Relaxed structures from a DFT study of the aqueous equilibrium [Cr(H2O)6]³⁺ + C2H3O2⁻ ⇌ [Cr(C2H3O2)(H2O)5]²⁺ + H2O; ligand, in any protonation state: acetate

They can include metastable forms and fragments. Learned potentials proposed many of the starting structures.

A dissolved species (2 C, 1 Cr, 13 H and 7 O atoms, charge +2, quartet), relaxed in B3LYP-D4 in a continuum of water:
23
pbc="F F F"
Cr 0.038 -0.73 0.465
O 0.326 0.762 -0.709
C -0.508 1.582 -1.271
C 0.122 2.683 -2.078
O -1.745 1.478 -1.16
H 0.76 2.241 -2.859
H 0.774 3.281 -1.422
H -0.643 3.323 -2.533
O -0.184 -2.313 1.725
O 2.04 -0.865 0.659
O -0.079 0.453 2.089
O 0.142 -2.059 -1.047
O -1.919 -0.642 0.213
H 0.083 -2.193 2.653
H 0.171 -3.173 1.439
H 2.395 -1.301 1.454
H 2.564 -0.057 0.517
H 0.721 0.968 2.3
H -0.825 1.078 2.121
H 0.938 -2.011 -1.605
H -0.62 -2.091 -1.653
H -2.08 0.224 -0.311
H -2.472 -0.636 1.013

A dissolved species (2 C, 1 Cr, 13 H and 7 O atoms, charge +2, quartet), relaxed in B3LYP-D4 in a continuum of water:
23
pbc="F F F"
Cr 0.713 -0.339 -0.176
O -0.634 0.898 0.413
C -1.926 0.883 0.276
C -2.642 2.076 0.843
O -2.54 -0.043 -0.289
H -3.728 1.967 0.744
H -2.364 2.2 1.9
H -2.307 2.979 0.307
O 0.777 0.589 -1.961
O 2.174 -1.591 -0.812
O -0.64 -1.61 -0.867
O 0.756 -1.176 1.648
O 2.145 0.954 0.455
H -0.679 -2.476 -0.425
H 1.954 -2.531 -0.938
H 2.691 0.678 1.213
H -0.03 1.062 -2.233
H -0.038 -1.058 2.2
H 2.757 1.299 -0.219
H 3.037 -1.559 -0.362
H 1.056 0.05 -2.722
H 1.003 -2.116 1.708
H -1.536 -1.137 -0.704

A dissolved species with 12 outer waters (2 C, 1 Cr, 37 H and 19 O atoms, charge +2, quartet), relaxed in B3LYP-D4 in a continuum of water:
59
pbc="F F F"
Cr -0.013 0.123 -1.141
O 0.985 1.314 -2.368
C 0.55 2.235 -3.172
C 1.617 3.055 -3.851
O -0.659 2.457 -3.375
H 2.396 2.397 -4.261
H 2.094 3.701 -3.096
H 1.188 3.681 -4.643
O -0.994 -1.046 0.15
O 1.728 -0.375 -0.307
O -0.316 1.693 0.04
O 0.215 -1.448 -2.383
O -1.722 0.485 -2.105
H -0.896 -0.812 1.122
H -0.835 -2.032 0.068
H 1.82 -0.944 0.507
H 2.456 0.293 -0.336
H 0.473 2.033 0.568
H -1.11 1.697 0.65
H 0.892 -2.103 -2.071
H -0.626 -1.981 -2.478
H -1.578 1.338 -2.614
H -2.538 0.516 -1.545
O -3.613 0.039 -0.253
H -4.476 -0.376 -0.409
H -3.002 -0.682 -0.004
O 3.296 1.732 -0.819
H 4.191 1.704 -1.189
H 2.68 1.771 -1.581
O 1.833 -3.374 -1.358
H 2.192 -4.068 -1.933
H 2.59 -3.037 -0.853
O -3.499 4.029 2.496
H -2.992 4.798 2.19
H -3.518 4.12 3.462
O 1.673 0.475 3.198
H 2.029 0.531 4.097
H 2.018 -0.368 2.818
O 1.763 2.55 1.392
H 2.468 2.37 0.736
H 1.846 1.84 2.071
O -1.938 -3.035 -2.38
H -2.764 -2.54 -2.265
H -1.734 -3.394 -1.493
O -0.922 -0.383 2.717
H -0.051 0.007 2.963
H -1.526 0.379 2.566
O -0.174 -3.098 2.73
H -0.208 -3.591 3.564
H -0.64 -2.251 2.893
O 2.112 -1.864 1.857
H 1.365 -2.424 2.184
H 2.897 -2.431 1.838
O -0.568 -3.658 0.045
H 0.331 -3.698 -0.351
H -0.441 -3.71 1.018
O -2.431 1.646 1.659
H -2.822 2.502 1.958
H -3.091 1.208 1.079
